Relaxed structures: P-3m1 Ho2O2Se(0001) on P-6m2 GaSe(0001)

1 cell of Ho2O2Se(0001) on 1 of GaSe(0001), with [1-210] along [11-20]; the film is strained by −0.8% and −0.8% in the plane and +0.7% along its normal. The learned potential PET-MAD placed the film on the substrate, for up to three pairs of terminations. DFT then relaxed up to 6 Å on each side of the interface, with the rest of the substrate held and the rest of the film rigid, and the same atoms of each slab alone.

The interface (8 Ga, 6 Ho, 6 O and 11 Se atoms), relaxed in r2SCAN+rVV10:
31
Lattice="3.7598 0 0 -1.8799 3.2561 0 0 0 64" pbc="T T F"
Se -0.001 0.003 6.845
Ga -0.002 2.173 8.006
Ga 0.001 2.171 10.447
Se 0 0 11.608
Se 1.88 1.085 14.875
Ga 0 0 16.033
Ga 0 0 18.465
Se 1.88 1.085 19.623
Se 0 0 22.89
Ga 0 2.171 24.047
Ga 0 2.171 26.479
Se 0 0 27.636
Se 1.88 1.085 30.903
Ga 3.76 0 32.062
Ga 1.88 3.251 34.497
Se 1.88 1.08 35.641
O -0.006 2.156 38.3
Ho 1.873 1.071 38.87
Se 1.873 3.241 40.844
Ho -0.007 2.155 42.814
O 1.873 1.069 43.384
O -0.007 2.155 45.08
Ho 1.872 1.069 45.65
Se 1.872 3.24 47.627
Ho -0.007 2.155 49.604
O 1.873 1.069 50.175
O -0.007 2.155 51.87
Ho 1.872 1.065 52.461
Se 1.871 3.241 54.467
Ho -0.007 2.154 56.474
O 1.873 1.07 57.062

The strained slab of P-3m1 Ho2O2Se(0001) alone (6 Ho, 6 O and 3 Se atoms), relaxed in r2SCAN+rVV10:
15
Lattice="3.7598 0 0 -1.8799 3.2561 0 0 0 32" pbc="T T F"
O -0.01 2.15 6.67
Ho 1.87 1.064 7.25
Se 1.871 3.235 9.218
Ho -0.009 2.149 11.189
O 1.871 1.064 11.757
O -0.009 2.149 13.452
Ho 1.871 1.064 14.023
Se 1.871 3.235 16
Ho -0.009 2.15 17.977
O 1.871 1.064 18.548
O -0.009 2.149 20.243
Ho 1.87 1.06 20.833
Se 1.869 3.236 22.84
Ho -0.009 2.148 24.847
O 1.871 1.064 25.435

The interface (8 Ga, 6 Ho, 6 O and 11 Se atoms), relaxed in r2SCAN+rVV10:
31
Lattice="3.7598 0 0 -1.8799 3.2561 0 0 0 64" pbc="T T F"
Se 1.879 1.089 6.843
Ga 3.757 0.003 8.005
Ga 0.001 0 10.446
Se 1.88 1.085 11.607
Se 0 0 14.873
Ga 0 2.171 16.031
Ga 0 2.171 18.462
Se 0 0 19.619
Se 1.88 1.085 22.886
Ga 0 0 24.044
Ga 0 0 26.477
Se 1.88 1.085 27.635
Se 0 0 30.901
Ga 0 2.171 32.059
Ga -0.003 2.17 34.494
Se 1.876 3.255 35.635
O 1.869 1.08 38.297
Ho 1.869 3.251 38.867
Se -0.012 2.165 40.841
Ho 1.868 1.079 42.812
O 1.868 3.25 43.382
O 1.867 1.079 45.078
Ho 1.867 3.25 45.648
Se -0.012 2.165 47.625
Ho 1.868 1.079 49.602
O 1.868 3.25 50.173
O 1.867 1.079 51.868
Ho 1.867 3.246 52.459
Se -0.014 2.166 54.465
Ho 1.868 1.078 56.472
O 1.868 3.25 57.06
